Relaxed structures: Pm-3n Nb3Te(100) on P4/mmm TiAlN2(001) [rock salt (100)]

4 cells of Nb3Te(100) on 13 of TiAlN2(001), with [001] along [320]; the film is strained by +0.3% and +0.3% in the plane and +0.0% along its normal. The learned potential PET-MAD placed the film on the substrate, for up to three pairs of terminations. DFT then relaxed up to 6 Å on each side of the interface, with the rest of the substrate held and the rest of the film rigid, and the same atoms of each slab alone.

The interface (39 Al, 78 N, 60 Nb, 20 Te and 39 Ti atoms), relaxed in r2SCAN+rVV10:
236
Lattice="-8.7701 -5.8468 0 5.8468 -8.7701 0 0 0 38.4" pbc="T T F"
N -1.466 -13.155 7.025
N -4.39 -10.231 7.025
N -1.466 -10.231 7.025
N 1.457 -10.231 7.025
N -7.313 -7.308 7.025
N -4.39 -7.308 7.025
N -1.466 -7.308 7.025
N 1.457 -7.308 7.025
N 4.38 -7.308 7.025
N -4.39 -4.385 7.025
N -1.466 -4.385 7.025
N 1.457 -4.385 7.025
N -1.466 -1.461 7.025
Al -2.924 -14.614 7.112
Al -2.924 -11.691 7.112
Al 0 -11.691 7.112
Al -5.847 -8.768 7.112
Al -2.924 -8.768 7.112
Al 0 -8.768 7.112
Al 2.923 -8.768 7.112
Al -5.847 -5.844 7.112
Al -2.924 -5.844 7.112
Al 0 -5.844 7.112
Al 2.923 -5.844 7.112
Al -2.924 -2.921 7.112
Al 0 -2.921 7.112
Ti -1.462 -13.155 9.184
N -2.924 -11.694 9.19
N -0.001 -11.694 9.19
Ti -4.385 -10.232 9.184
Ti -1.462 -10.232 9.184
Ti 1.461 -10.232 9.184
N -5.847 -8.77 9.19
N -2.924 -8.77 9.19
N -0.001 -8.77 9.19
N 2.923 -8.77 9.19
Ti -7.309 -7.309 9.184
Ti -4.385 -7.309 9.184
Ti -1.462 -7.309 9.184
Ti 1.461 -7.309 9.184
Ti 4.385 -7.309 9.184
N -5.847 -5.847 9.19
N -2.924 -5.847 9.19
N -0.001 -5.847 9.19
N 2.923 -5.847 9.19
Ti -4.386 -4.385 9.184
Ti -1.462 -4.385 9.184
Ti 1.461 -4.385 9.184
N -2.924 -2.924 9.19
N -0.001 -2.924 9.19
Ti -1.462 -1.462 9.184
N -0.001 0 9.19
N -1.462 -13.155 11.268
Al -2.923 -11.694 11.268
Al 0 -11.694 11.268
N -4.385 -10.232 11.268
N -1.462 -10.232 11.268
N 1.462 -10.232 11.268
Al -5.847 -8.77 11.268
Al -2.923 -8.77 11.268
Al 0 -8.77 11.268
Al 2.923 -8.77 11.268
N -7.308 -7.308 11.268
N -4.385 -7.308 11.268
N -1.462 -7.308 11.268
N 1.462 -7.308 11.268
N 4.385 -7.308 11.268
Al -5.847 -5.847 11.268
Al -2.923 -5.847 11.268
Al 0 -5.847 11.268
Al 2.923 -5.847 11.268
N -4.385 -4.385 11.268
N -1.462 -4.385 11.268
N 1.462 -4.385 11.268
Al -2.923 -2.923 11.268
Al 0 -2.923 11.268
N -1.462 -1.462 11.268
Al 0 0 11.268
N -2.923 -14.611 13.335
N -2.928 -11.689 13.348
N -0.01 -11.696 13.312
N -5.839 -8.762 13.341
N -2.922 -8.772 13.332
N -0.006 -8.776 13.334
N 2.918 -8.77 13.331
N -2.922 -5.853 13.346
N -5.846 -5.846 13.341
N 0.003 -5.849 13.323
N 2.929 -5.845 13.328
N -2.923 -2.929 13.329
N 0.005 -2.919 13.338
Ti -1.466 -13.15 13.395
Ti -4.383 -10.225 13.391
Ti -1.466 -10.237 13.385
Ti 1.441 -10.242 13.377
Ti -7.295 -7.296 13.399
Ti -4.381 -7.312 13.394
Ti -1.458 -7.32 13.386
Ti 1.456 -7.308 13.381
Ti 4.386 -7.299 13.386
Ti -4.399 -4.39 13.383
Ti -1.456 -4.399 13.373
Ti 1.477 -4.381 13.379
Ti -1.46 -1.453 13.364
N 1.446 -10.253 15.381
N 1.45 -7.296 15.418
N 4.369 -7.298 15.439
N -4.402 -4.383 15.421
N -1.44 -4.396 15.395
N 1.488 -4.375 15.4
N -1.461 -1.454 15.396
N -1.467 -13.149 15.464
N -4.395 -10.21 15.479
N -1.47 -10.243 15.488
Al -0.018 -8.831 15.528
Al 2.902 -8.785 15.48
Al -5.8 -8.732 15.53
Al 5.815 -8.74 15.528
N -7.293 -7.287 15.467
N -4.379 -7.312 15.49
N -1.445 -7.324 15.456
Al -2.863 -5.866 15.505
Al -0.022 -5.851 15.52
Al 2.957 -5.86 15.539
Al -5.861 -5.832 15.544
Al -2.938 -2.932 15.452
Al -0.018 -2.92 15.457
Al -2.949 -11.68 15.552
Al -0.005 -11.665 15.591
Al -2.902 -8.775 15.603
N 2.877 -8.811 17.419
N -2.853 -5.823 17.442
Ti 1.445 -4.239 17.45
N -2.9 -2.944 17.407
N -0.006 -2.911 17.411
N -2.964 -11.696 17.489
N -2.9 -8.762 17.538
N 0.024 -8.832 17.482
N 5.766 -8.78 17.486
Ti 1.46 -7.458 17.51
N -5.844 -5.794 17.542
N 0.064 -5.821 17.528
N 2.87 -5.845 17.514
Ti -4.239 -4.394 17.518
Ti -1.531 -1.532 17.489
N 0.033 -11.709 17.568
N -5.845 -8.731 17.607
Ti -1.617 -13.149 17.675
Ti -4.42 -10.285 17.831
Ti -4.373 -7.257 17.753
Ti -7.275 -7.241 17.768
Ti -1.379 -7.238 17.823
Ti -1.444 -10.244 17.857
Ti 1.484 -10.305 18.034
Ti 4.321 -7.271 17.984
Ti -1.415 -4.412 17.953
Nb 1.53 -5.715 19.488
Nb -5.738 -4.02 19.599
Nb -0.548 -0.519 19.601
Nb -2.873 -8.574 19.681
Nb -5.841 -8.862 19.957
Te -4.182 -6.225 20.715
Nb -2.721 -3.613 20.746
Te -1.284 -10.591 20.823
Nb 0.149 -8.064 20.804
Te 3.149 -7.699 20.763
Nb -1.293 -5.861 20.831
Te 0.16 -3.316 20.812
Nb -4.286 -10.87 20.885
Nb 1.649 -10.216 20.918
Nb -2.699 -13.088 20.982
Nb -7.046 -6.58 20.999
Nb 1.665 -5.492 22.137
Nb -5.599 -3.976 22.216
Nb -1.242 -1.052 22.192
Nb -2.722 -8.376 22.26
Te -0.522 -6.907 23.447
Nb -3.083 -5.439 23.442
Nb 1.302 -2.535 23.447
Nb -2.354 -11.272 23.496
Te -4.945 -9.825 23.454
Nb -0.164 -9.835 23.474
Nb 2.026 -8.354 23.459
Nb -5.246 -6.907 23.453
Nb 4.207 -6.921 23.466
Te -7.818 -5.435 23.521
Nb -0.887 -3.995 23.451
Te -3.429 -2.532 23.469
Nb -2.713 -8.367 24.797
Nb 1.655 -5.454 24.769
Nb -5.617 -3.978 24.788
Nb -1.246 -1.071 24.771
Nb -2.713 -13.121 26.09
Nb -4.175 -10.93 26.09
Te -1.251 -10.563 26.09
Nb 1.672 -10.198 26.09
Nb -5.636 -8.736 26.09
Nb 0.21 -8.007 26.09
Te 3.134 -7.64 26.09
Nb -7.098 -6.545 26.09
Te -4.174 -6.178 26.09
Nb -1.251 -5.813 26.09
Nb -2.713 -3.622 26.09
Te 0.211 -3.255 26.09
Nb -2.713 -8.371 27.434
Nb 1.672 -5.447 27.434
Nb -5.636 -3.986 27.434
Nb -1.251 -1.062 27.434
Te -4.905 -9.834 28.614
Te -0.52 -6.91 28.614
Te -7.829 -5.449 28.614
Te -3.444 -2.526 28.614
Nb -2.345 -11.294 28.742
Nb -0.156 -9.834 28.745
Nb 2.04 -8.37 28.742
Nb -5.268 -6.909 28.742
Nb 4.229 -6.91 28.745
Nb -3.079 -5.449 28.745
Nb -0.883 -3.986 28.742
Nb 1.306 -2.525 28.745
Nb -2.712 -8.376 30.129
Nb 1.673 -5.453 30.129
Nb -5.635 -3.991 30.129
Nb -1.25 -1.068 30.129
Nb -2.681 -13.173 31.115
Nb -4.211 -10.877 31.119
Nb 1.704 -10.25 31.115
Nb -5.605 -8.788 31.115
Nb 0.174 -7.954 31.119
Nb -7.134 -6.492 31.119
Nb -1.219 -5.865 31.115
Nb -2.749 -3.569 31.119
Te -1.25 -10.572 31.496
Te 3.135 -7.649 31.496
Te -4.173 -6.187 31.496
Te 0.212 -3.264 31.496

The strained slab of Pm-3n Nb3Te(100) alone (60 Nb and 20 Te atoms), relaxed in r2SCAN+rVV10:
80
Lattice="-8.7701 -5.8468 0 5.8468 -8.7701 0 0 0 25.6" pbc="T T F"
Nb -2.708 -8.337 6.889
Nb 1.551 -5.497 6.886
Nb -5.754 -4.033 6.886
Nb -1.237 -1.022 6.888
Te -1.284 -10.556 7.932
Te 3.1 -7.631 7.932
Te -4.209 -6.169 7.932
Te 0.177 -3.248 7.932
Nb -2.72 -13.16 8.123
Nb -4.237 -10.878 8.119
Nb 1.666 -10.233 8.118
Nb -5.642 -8.772 8.118
Nb 0.144 -7.955 8.123
Nb -7.164 -6.494 8.123
Nb -1.259 -5.851 8.123
Nb -2.776 -3.57 8.119
Nb -2.755 -8.369 9.358
Nb 1.634 -5.442 9.357
Nb -5.673 -3.98 9.357
Nb -1.293 -1.06 9.358
Nb -2.375 -11.284 10.639
Nb -0.206 -9.834 10.64
Nb 2.008 -8.357 10.639
Nb -5.3 -6.896 10.639
Nb 4.181 -6.914 10.64
Nb -3.128 -5.452 10.64
Nb -0.913 -3.976 10.639
Nb 1.256 -2.526 10.64
Te -4.944 -9.828 10.697
Te -0.559 -6.904 10.698
Te -7.867 -5.442 10.698
Te -3.482 -2.519 10.697
Nb -2.75 -8.365 11.983
Nb 1.632 -5.444 11.983
Nb -5.677 -3.982 11.983
Nb -1.287 -1.056 11.983
Nb -2.751 -13.117 13.29
Nb -4.213 -10.925 13.29
Te -1.289 -10.558 13.29
Nb 1.634 -10.193 13.29
Nb -5.675 -8.732 13.29
Nb 0.172 -8.002 13.29
Te 3.096 -7.635 13.29
Nb -7.137 -6.54 13.29
Te -4.213 -6.173 13.29
Nb -1.289 -5.808 13.29
Nb -2.752 -3.617 13.29
Te 0.172 -3.25 13.29
Nb -2.751 -8.366 14.634
Nb 1.634 -5.442 14.634
Nb -5.675 -3.981 14.634
Nb -1.29 -1.057 14.634
Te -4.944 -9.829 15.814
Te -0.559 -6.905 15.814
Te -7.867 -5.444 15.814
Te -3.482 -2.521 15.814
Nb -2.383 -11.289 15.942
Nb -0.194 -9.829 15.945
Nb 2.002 -8.366 15.942
Nb -5.306 -6.904 15.942
Nb 4.191 -6.905 15.945
Nb -3.118 -5.444 15.945
Nb -0.921 -3.981 15.942
Nb 1.268 -2.52 15.945
Nb -2.75 -8.371 17.329
Nb 1.635 -5.448 17.329
Nb -5.673 -3.986 17.329
Nb -1.288 -1.063 17.329
Nb -2.72 -13.168 18.315
Nb -4.249 -10.872 18.319
Nb 1.666 -10.245 18.315
Nb -5.643 -8.783 18.315
Nb 0.136 -7.949 18.319
Nb -7.173 -6.487 18.319
Nb -1.258 -5.86 18.315
Nb -2.788 -3.564 18.319
Te -1.288 -10.567 18.696
Te 3.097 -7.644 18.696
Te -4.211 -6.182 18.696
Te 0.174 -3.259 18.696

The interface (39 Al, 78 N, 60 Nb, 20 Te and 39 Ti atoms), relaxed in r2SCAN+rVV10:
236
Lattice="-8.7701 -5.8468 0 5.8468 -8.7701 0 0 0 38.4" pbc="T T F"
N -1.466 -13.155 6.934
N -4.39 -10.231 6.934
N -1.466 -10.231 6.934
N 1.457 -10.231 6.934
N -7.313 -7.308 6.934
N -4.39 -7.308 6.934
N -1.466 -7.308 6.934
N 1.457 -7.308 6.934
N 4.38 -7.308 6.934
N -4.39 -4.385 6.934
N -1.466 -4.385 6.934
N 1.457 -4.385 6.934
N -1.466 -1.461 6.934
Al -2.924 -14.614 7.021
Al -2.924 -11.691 7.021
Al 0 -11.691 7.021
Al -5.847 -8.768 7.021
Al -2.924 -8.768 7.021
Al 0 -8.768 7.021
Al 2.923 -8.768 7.021
Al -5.847 -5.844 7.021
Al -2.924 -5.844 7.021
Al 0 -5.844 7.021
Al 2.923 -5.844 7.021
Al -2.924 -2.921 7.021
Al 0 -2.921 7.021
Ti -1.462 -13.155 9.092
N -2.924 -11.694 9.098
N -0.001 -11.694 9.098
Ti -4.385 -10.232 9.092
Ti -1.462 -10.232 9.092
Ti 1.461 -10.232 9.092
N -5.847 -8.77 9.098
N -2.924 -8.77 9.098
N -0.001 -8.77 9.098
N 2.923 -8.77 9.098
Ti -7.309 -7.309 9.092
Ti -4.385 -7.309 9.092
Ti -1.462 -7.309 9.092
Ti 1.461 -7.309 9.092
Ti 4.385 -7.309 9.092
N -5.847 -5.847 9.098
N -2.924 -5.847 9.098
N -0.001 -5.847 9.098
N 2.923 -5.847 9.098
Ti -4.386 -4.385 9.092
Ti -1.462 -4.385 9.092
Ti 1.461 -4.385 9.092
N -2.924 -2.924 9.098
N -0.001 -2.924 9.098
Ti -1.462 -1.462 9.092
N -0.001 0 9.098
N -1.462 -13.155 11.177
Al -2.923 -11.694 11.177
Al 0 -11.694 11.177
N -4.385 -10.232 11.177
N -1.462 -10.232 11.177
N 1.462 -10.232 11.177
Al -5.847 -8.77 11.177
Al -2.923 -8.77 11.177
Al 0 -8.77 11.177
Al 2.923 -8.77 11.177
N -7.308 -7.308 11.177
N -4.385 -7.308 11.177
N -1.462 -7.308 11.177
N 1.462 -7.308 11.177
N 4.385 -7.308 11.177
Al -5.847 -5.847 11.177
Al -2.923 -5.847 11.177
Al 0 -5.847 11.177
Al 2.923 -5.847 11.177
N -4.385 -4.385 11.177
N -1.462 -4.385 11.177
N 1.462 -4.385 11.177
Al -2.923 -2.923 11.177
Al 0 -2.923 11.177
N -1.462 -1.462 11.177
Al 0 0 11.177
N -2.925 -11.686 13.245
N 0 -11.687 13.226
N -5.844 -8.773 13.235
N -2.92 -8.774 13.232
N 0 -8.776 13.226
N 2.926 -8.778 13.245
N 0.004 -5.851 13.248
N -5.85 -5.843 13.248
N -2.923 -5.847 13.207
N -2.926 -2.92 13.232
N -0.002 -2.921 13.236
Ti -1.458 -13.137 13.294
Ti -4.378 -10.222 13.291
Ti -1.453 -10.234 13.292
Ti 1.453 -10.23 13.292
Ti -7.31 -7.323 13.295
Ti -4.399 -7.328 13.263
Ti -1.449 -7.338 13.264
Ti 1.459 -7.327 13.294
Ti 4.385 -7.308 13.285
N -8.765 -5.848 13.26
N 2.919 -5.845 13.26
Ti -4.398 -4.356 13.264
Ti -1.447 -4.365 13.263
Ti 1.464 -4.371 13.295
Ti -1.469 -1.472 13.291
Al -2.923 -5.847 15.203
N -1.463 -13.107 15.344
N 1.464 -7.357 15.344
N -4.345 -7.27 15.326
N -1.487 -7.3 15.3
N 4.386 -7.308 15.315
N -4.359 -4.393 15.3
N -1.502 -4.423 15.326
Al -2.925 -11.666 15.431
N -4.381 -10.205 15.363
N -1.445 -10.239 15.383
N 1.446 -10.225 15.383
Al 2.926 -8.797 15.43
Al -2.894 -8.739 15.424
N -7.295 -7.349 15.358
Al -0.047 -5.89 15.369
Al -5.799 -5.803 15.368
Al 2.922 -5.825 15.355
N 1.449 -4.344 15.358
Al -2.953 -2.955 15.424
N -1.465 -1.488 15.363
Al 0.003 -0.021 15.355
Al 0.021 -11.697 15.501
Al -5.849 -8.771 15.452
Al -0.02 -8.768 15.5
Al 0.003 -2.923 15.451
N -0.049 -5.886 17.244
N -5.797 -5.808 17.243
N -2.902 -8.708 17.321
N 2.919 -5.826 17.251
N -2.943 -2.985 17.321
N 0.006 -0.021 17.251
Ti -1.475 -13.192 17.53
N -2.966 -11.709 17.459
N -0.017 -11.697 17.465
N 0.018 -8.767 17.464
N 2.967 -8.754 17.458
N -5.829 -8.729 17.475
Ti -4.377 -7.282 17.503
Ti 1.477 -7.272 17.528
Ti 4.386 -7.309 17.482
Ti -1.469 -4.411 17.503
N -0.016 -2.965 17.475
Ti 1.522 -10.276 17.639
Ti -1.521 -10.187 17.639
Ti -7.316 -7.254 17.601
Ti 1.471 -4.439 17.601
Ti -4.441 -10.273 17.708
Ti -1.404 -1.421 17.706
Ti -1.461 -7.289 18.002
Ti -4.384 -4.405 18.003
N -2.923 -5.847 18.158
Nb -0.42 -11.471 19.647
Nb 0.423 -8.991 19.645
Nb -5.994 -8.388 19.734
Nb 0.15 -3.305 19.735
Nb -3.24 -12.346 19.873
Nb 3.245 -8.116 19.875
Te 0.799 -6.201 20.029
Te -6.639 -5.49 20.029
Te -3.335 -9.504 20.109
Nb -3.918 -6.631 20.108
Nb -1.925 -5.061 20.108
Te -2.506 -2.187 20.11
Nb -1.413 -7.817 21.144
Nb 3.108 -5.073 21.053
Nb -4.428 -3.874 21.145
Nb -0.178 -0.771 21.054
Te 0.003 -10.23 22.419
Te 1.465 -2.922 22.442
Nb -1.435 -12.825 22.502
Nb 1.441 -7.636 22.502
Te 4.389 -7.307 22.488
Nb -2.885 -10.646 22.594
Nb 2.892 -9.815 22.594
Nb -4.382 -8.43 22.6
Nb -5.834 -6.274 22.613
Nb -0.006 -5.417 22.613
Nb -1.459 -3.261 22.6
Te -2.92 -5.845 22.651
Nb -1.438 -8.049 23.837
Nb 2.931 -5.112 23.786
Nb -4.403 -3.643 23.838
Nb -0.002 -0.732 23.786
Nb -1.093 -10.962 25.149
Te -3.651 -9.501 25.15
Nb 3.292 -8.039 25.149
Nb -4.016 -6.577 25.149
Te 0.734 -6.577 25.15
Te -6.575 -5.116 25.15
Nb 0.369 -3.654 25.149
Te -2.19 -2.192 25.15
Nb -3.286 -12.422 25.15
Nb 1.099 -9.499 25.15
Nb -6.209 -8.037 25.15
Nb -1.824 -5.114 25.15
Nb -1.459 -8.038 26.464
Nb 2.926 -5.114 26.464
Nb -4.383 -3.653 26.464
Nb 0.002 -0.729 26.464
Te 0.003 -10.23 27.726
Te 4.388 -7.307 27.726
Te -2.92 -5.845 27.726
Te 1.465 -2.922 27.726
Nb -1.455 -12.797 27.812
Nb -2.927 -10.588 27.811
Nb 2.93 -9.873 27.812
Nb -4.379 -8.412 27.812
Nb 1.458 -7.665 27.811
Nb -5.85 -6.203 27.811
Nb 0.006 -5.488 27.812
Nb -1.465 -3.28 27.811
Nb -1.458 -8.037 29.096
Nb 2.927 -5.114 29.096
Nb -4.381 -3.652 29.096
Nb 0.004 -0.729 29.096
Nb -3.328 -12.445 30.307
Nb -1.059 -10.933 30.302
Nb 1.057 -9.522 30.307
Nb -6.251 -8.06 30.307
Nb 3.326 -8.01 30.302
Nb -3.983 -6.548 30.302
Nb -1.866 -5.137 30.307
Nb 0.403 -3.625 30.302
Te -3.654 -9.495 30.574
Te 0.731 -6.572 30.574
Te -6.577 -5.11 30.574
Te -2.192 -2.187 30.574
Nb -1.46 -8.037 31.543
Nb 2.925 -5.114 31.543
Nb -4.384 -3.652 31.543
Nb 0.001 -0.729 31.543

The strained slab of Pm-3n Nb3Te(100) alone (60 Nb and 20 Te atoms), relaxed in r2SCAN+rVV10:
80
Lattice="-8.7701 -5.8468 0 5.8468 -8.7701 0 0 0 25.6" pbc="T T F"
Te -3.649 -9.499 6.917
Te 0.736 -6.576 6.917
Te -6.572 -5.114 6.917
Te -2.187 -2.191 6.917
Nb -3.332 -12.455 7.296
Nb -1.042 -10.928 7.296
Nb 1.053 -9.531 7.296
Nb -6.256 -8.07 7.296
Nb 3.343 -8.005 7.296
Nb -3.965 -6.543 7.296
Nb -1.871 -5.146 7.296
Nb 0.42 -3.619 7.296
Nb -1.456 -8.037 8.237
Nb 2.929 -5.114 8.237
Nb -4.38 -3.652 8.237
Nb 0.005 -0.729 8.237
Nb -1.452 -12.794 9.669
Nb -2.922 -10.589 9.668
Nb 2.933 -9.871 9.669
Nb -4.375 -8.409 9.669
Nb 1.463 -7.665 9.668
Nb -5.846 -6.204 9.668
Nb 0.01 -5.486 9.669
Nb -1.461 -3.28 9.668
Te 0.006 -10.229 9.763
Te 4.391 -7.306 9.763
Te -2.918 -5.845 9.763
Te 1.467 -2.921 9.763
Nb -1.457 -8.037 10.942
Nb 2.929 -5.114 10.942
Nb -4.38 -3.652 10.942
Nb 0.005 -0.729 10.942
Nb -3.283 -12.421 12.306
Nb -1.09 -10.961 12.304
Te -3.649 -9.5 12.305
Nb 1.102 -9.498 12.306
Nb -6.207 -8.036 12.306
Nb 3.295 -8.038 12.304
Nb -4.014 -6.576 12.304
Te 0.736 -6.576 12.305
Te -6.572 -5.115 12.305
Nb -1.822 -5.113 12.306
Nb 0.371 -3.653 12.304
Te -2.187 -2.191 12.305
Nb -1.457 -8.037 13.62
Nb 2.928 -5.114 13.62
Nb -4.38 -3.652 13.62
Nb 0.005 -0.729 13.62
Te 0.006 -10.229 14.881
Te 4.391 -7.306 14.881
Te -2.918 -5.844 14.881
Te 1.467 -2.921 14.881
Nb -1.453 -12.796 14.968
Nb -2.925 -10.587 14.967
Nb 2.932 -9.872 14.968
Nb -4.376 -8.411 14.968
Nb 1.46 -7.664 14.967
Nb -5.848 -6.202 14.967
Nb 0.009 -5.487 14.968
Nb -1.463 -3.279 14.967
Nb -1.456 -8.036 16.251
Nb 2.929 -5.113 16.251
Nb -4.379 -3.651 16.251
Nb 0.006 -0.728 16.251
Nb -3.325 -12.444 17.462
Nb -1.057 -10.932 17.457
Nb 1.06 -9.521 17.462
Nb -6.249 -8.059 17.462
Nb 3.328 -8.009 17.457
Nb -3.98 -6.547 17.457
Nb -1.864 -5.136 17.462
Nb 0.405 -3.624 17.457
Te -3.652 -9.495 17.73
Te 0.733 -6.571 17.73
Te -6.575 -5.109 17.73
Te -2.19 -2.186 17.73
Nb -1.458 -8.036 18.698
Nb 2.927 -5.113 18.698
Nb -4.381 -3.651 18.698
Nb 0.004 -0.728 18.698

The interface (39 Al, 78 N, 60 Nb, 20 Te and 39 Ti atoms), relaxed in r2SCAN+rVV10:
236
Lattice="-8.7701 -5.8468 0 5.8468 -8.7701 0 0 0 38.4" pbc="T T F"
N -2.928 -11.694 7.012
N -0.005 -11.694 7.012
N -5.852 -8.771 7.012
N -2.929 -8.771 7.012
N -0.005 -8.771 7.012
N 2.918 -8.771 7.012
N 5.842 -8.771 7.012
N -5.852 -5.847 7.012
N -2.928 -5.847 7.012
N -0.005 -5.847 7.012
N 2.918 -5.847 7.012
N -2.928 -2.924 7.012
N -0.005 -2.924 7.012
Ti -1.467 -13.156 7.061
Ti -4.39 -10.233 7.061
Ti -1.467 -10.233 7.061
Ti 1.457 -10.233 7.061
Ti -7.313 -7.31 7.061
Ti -4.39 -7.31 7.061
Ti -1.467 -7.31 7.061
Ti 1.457 -7.31 7.061
Ti 4.38 -7.31 7.061
Ti -4.39 -4.386 7.061
Ti -1.467 -4.386 7.061
Ti 1.457 -4.386 7.061
Ti -1.467 -1.463 7.061
N -1.463 -13.155 9.069
Al -2.923 -11.693 9.069
Al 0 -11.693 9.069
N -4.386 -10.232 9.069
N -1.463 -10.232 9.069
N 1.461 -10.232 9.069
Al -5.846 -8.77 9.069
Al -2.923 -8.77 9.069
Al 0 -8.77 9.069
Al 2.924 -8.77 9.069
N -7.31 -7.308 9.069
N -4.386 -7.308 9.069
N -1.463 -7.308 9.069
N 1.461 -7.308 9.069
N 4.384 -7.308 9.069
Al -5.846 -5.847 9.069
Al -2.923 -5.847 9.069
Al 0 -5.847 9.069
Al 2.924 -5.847 9.069
N -4.386 -4.385 9.069
N -1.463 -4.385 9.069
N 1.461 -4.385 9.069
Al -2.923 -2.923 9.069
Al 0 -2.923 9.069
N -1.463 -1.462 9.069
Al 0 0 9.069
Ti -1.462 -13.155 11.148
N -2.923 -11.694 11.148
N 0 -11.694 11.148
Ti -4.385 -10.232 11.148
Ti -1.462 -10.232 11.148
Ti 1.462 -10.232 11.148
N -5.847 -8.77 11.148
N -2.923 -8.77 11.148
N 0 -8.77 11.148
N 2.923 -8.77 11.148
Ti -7.308 -7.308 11.148
Ti -4.385 -7.308 11.148
Ti -1.462 -7.308 11.148
Ti 1.462 -7.308 11.148
Ti 4.385 -7.308 11.148
N -5.847 -5.847 11.148
N -2.923 -5.847 11.148
N 0 -5.847 11.148
N 2.923 -5.847 11.148
Ti -4.385 -4.385 11.148
Ti -1.462 -4.385 11.148
Ti 1.462 -4.385 11.148
N -2.923 -2.923 11.148
N 0 -2.923 11.148
Ti -1.462 -1.462 11.148
N 0 0 11.148
N -1.44 -13.167 13.24
Al -2.902 -11.707 13.244
N -1.442 -10.26 13.23
N 1.452 -10.26 13.212
N -4.391 -10.225 13.225
Al 0.03 -8.812 13.238
N -1.475 -7.325 13.212
N 1.491 -7.285 13.214
N 4.378 -7.298 13.227
Al 0.027 -5.854 13.235
N -4.384 -4.406 13.241
N -1.465 -4.399 13.222
N 1.478 -4.362 13.242
N -1.448 -1.458 13.218
Al 0.032 -11.711 13.298
Al -2.905 -8.769 13.292
Al 2.905 -8.759 13.255
Al -5.844 -8.747 13.269
N -7.314 -7.302 13.259
N -4.363 -7.305 13.254
Al -2.938 -5.867 13.308
Al -5.826 -5.836 13.291
Al 2.921 -5.842 13.258
Al -2.962 -2.941 13.267
Al 0.007 -2.902 13.298
Al -0.002 -0.007 13.306
N -2.916 -11.707 15.176
N 0.052 -8.802 15.16
N 2.896 -8.749 15.203
N 0.031 -5.853 15.158
N -2.942 -2.943 15.206
N -2.885 -8.802 15.3
N 5.816 -8.77 15.318
N -5.824 -8.745 15.254
N -5.824 -5.851 15.275
N -0.018 -2.905 15.313
N 0.034 -11.729 15.415
Ti -4.364 -10.221 15.361
Ti -1.286 -7.397 15.373
Ti 4.366 -7.258 15.435
N -2.874 -5.9 15.397
N 2.929 -5.801 15.366
Ti -1.438 -4.441 15.362
Ti 1.493 -4.349 15.445
Ti -1.622 -1.46 15.391
Ti -1.455 -13.181 15.455
Ti -1.449 -10.331 15.461
Ti -7.235 -7.281 15.501
Ti -4.425 -7.315 15.522
Ti 1.488 -7.283 15.508
Ti 1.451 -10.18 15.59
Ti -4.356 -4.394 15.639
Al 5.568 -8.749 17.332
N -1.316 -7.607 17.327
N -1.262 -4.566 17.341
Al -0.168 -2.878 17.29
N -1.495 -1.464 17.316
N -4.31 -10.238 17.447
Al -2.748 -8.917 17.376
Al -2.521 -6.199 17.415
Al 3.002 -5.7 17.421
N -1.587 -13.192 17.458
Al -0.014 -11.772 17.521
N -1.593 -10.457 17.466
N 1.135 -10.079 17.523
N -4.086 -7.442 17.538
N -7.622 -7.244 17.544
N 4.411 -7.199 17.456
N 1.493 -6.908 17.532
N -4.357 -4.354 17.586
N 1.557 -4.143 17.555
Al -2.966 -11.751 18.024
Al -5.34 -8.789 18.087
Al 0.381 -8.313 18.077
Al 0.287 -5.496 18.216
Al 2.836 -10.081 18.408
Al -6.653 -5.865 18.356
Al -2.637 -3.938 18.487
Nb 3.387 -7.43 19.478
Nb -4.191 -5.876 19.451
Nb 1.167 -2.8 19.51
Nb -0.907 -10.21 19.584
Te -2.401 -7.902 20.724
Nb -3.734 -10.556 20.809
Te 2.113 -5.161 20.83
Te -5.188 -3.475 20.808
Te -0.692 -0.656 20.756
Nb -2.263 -12.646 20.874
Nb 0.531 -7.567 20.901
Nb -0.842 -5.299 20.86
Nb -2.326 -3.108 20.946
Nb 2.047 -9.657 20.985
Nb -5.339 -8.339 20.962
Nb -6.554 -6.091 21.049
Nb -0.86 -10.127 22.195
Nb 3.577 -7.248 22.158
Nb -3.746 -5.71 22.19
Nb 0.632 -2.85 22.195
Nb -3.383 -8.669 23.443
Nb -1.219 -7.199 23.442
Te -3.031 -11.596 23.48
Nb -5.588 -10.145 23.491
Te 1.343 -8.647 23.529
Nb -8.503 -5.75 23.474
Nb 0.994 -5.739 23.481
Nb -6.305 -4.262 23.501
Te -1.57 -4.268 23.517
Nb -4.134 -2.8 23.505
Nb -1.92 -1.325 23.472
Te -5.932 -7.217 23.567
Nb -0.861 -10.121 24.795
Nb 3.564 -7.195 24.787
Nb -3.745 -5.738 24.806
Nb 0.626 -2.823 24.804
Nb -2.296 -12.681 26.113
Nb -3.757 -10.488 26.113
Nb 2.089 -9.758 26.113
Nb -5.219 -8.296 26.113
Te -2.295 -7.929 26.113
Nb 0.628 -7.564 26.113
Nb -6.68 -6.103 26.113
Nb -0.834 -5.373 26.113
Te 2.09 -5.006 26.113
Te -5.218 -3.544 26.113
Nb -2.295 -3.179 26.113
Te -0.833 -0.621 26.113
Nb -0.834 -10.122 27.456
Nb 3.551 -7.199 27.456
Nb -3.757 -5.737 27.456
Nb 0.628 -2.814 27.456
Te -3.026 -11.585 28.637
Te 1.359 -8.662 28.637
Te -5.949 -7.2 28.637
Te -1.564 -4.277 28.637
Nb -5.585 -10.123 28.768
Nb -3.389 -8.66 28.765
Nb -1.2 -7.2 28.768
Nb -8.508 -5.738 28.768
Nb 0.996 -5.737 28.765
Nb -6.312 -4.275 28.765
Nb -4.123 -2.815 28.768
Nb -1.927 -1.352 28.765
Nb -0.832 -10.128 30.152
Nb 3.553 -7.204 30.152
Nb -3.756 -5.743 30.152
Nb 0.629 -2.819 30.152
Nb -2.332 -12.628 31.142
Nb -3.725 -10.539 31.138
Nb 2.053 -9.705 31.142
Nb -5.255 -8.243 31.142
Nb 0.66 -7.616 31.138
Nb -6.649 -6.154 31.138
Nb -0.87 -5.32 31.142
Nb -2.264 -3.231 31.138
Te -2.294 -7.938 31.519
Te 2.091 -5.015 31.519
Te -5.217 -3.553 31.519
Te -0.832 -0.63 31.519
